Relaxed crystal structures

B3AsO6 (R3), relaxed in r2SCAN+rVV10:
{"group": "R3", "cell": {"a": 6.896, "c": 8.104}, "sites": [["As", "3a", 0, 0, 0.4375], ["B", "9b", 0.1608, 0.2238, -0.0188], ["O", "9b", 0.3256, 0.4421, -0.0137], ["O", "9b", 0.2235, 0.0624, -0.0236]]}

B3AsO6 (R3), relaxed in r2SCAN:
{"group": "R3", "cell": {"a": 6.935, "c": 8.456}, "sites": [["As", "3a", 0, 0, 0.4375], ["B", "9b", 0.1588, 0.223, -0.0105], ["O", "9b", 0.3214, 0.4407, -0.0074], ["O", "9b", 0.2226, 0.0637, -0.0141]]}

AlAsF6 (R-3), relaxed in r2SCAN+rVV10:
{"group": "R-3", "cell": {"a": 4.93, "c": 13.453}, "sites": [["Al", "3a", 0, 0, 0], ["As", "3b", 0, 0, 0.5], ["F", "18f", 0.0182, 0.3079, 0.0778]]}

YAsF6 (R3), no spin, relaxed in r2SCAN+rVV10:
{"group": "R3", "cell": {"a": 5.333, "c": 14.878}, "sites": [["Y", "3a", 0, 0, 0], ["As", "3a", 0, 0, 0.5014], ["F", "9b", 0.3084, 0.3624, 0.0889], ["F", "9b", 0.3281, 0.007, -0.0835]]}

BeB10CAs2 (Cm), relaxed in r2SCAN+rVV10:
{"group": "Cm", "cell": {"a": 10.766, "b": 6.142, "c": 5.19, "beta": 131.13}, "sites": [["C", "2a", -0.018, 0, -0.348], ["B", "2a", 0.0099, 0, 0.3656], ["B", "4b", -0.1773, 0.1568, -0.3602], ["B", "4b", 0.1635, 0.1526, 0.3544], ["Be", "2a", 0.1836, 0, 0.0746], ["B", "2a", -0.1807, 0, -0.0786], ["B", "4b", -0.0473, 0.2228, 0.0868], ["B", "4b", 0.0368, 0.2216, -0.1013], ["As", "2a", 0.4048, 0, 0.194], ["As", "2a", 0.596, 0, 0.7949]]}

B6As (Pmna), relaxed in r2SCAN+rVV10:
{"group": "Pmna", "cell": {"a": 6.205, "b": 5.258, "c": 8.14}, "sites": [["B", "4h", 0, 0.3364, 0.9767], ["B", "4h", 0, 0.1744, 0.1646], ["B", "8i", 0.222, 0.1505, 0.0382], ["B", "8i", 0.1511, 0.1211, 0.8294], ["As", "4h", 0, 0.3148, 0.4038]]}
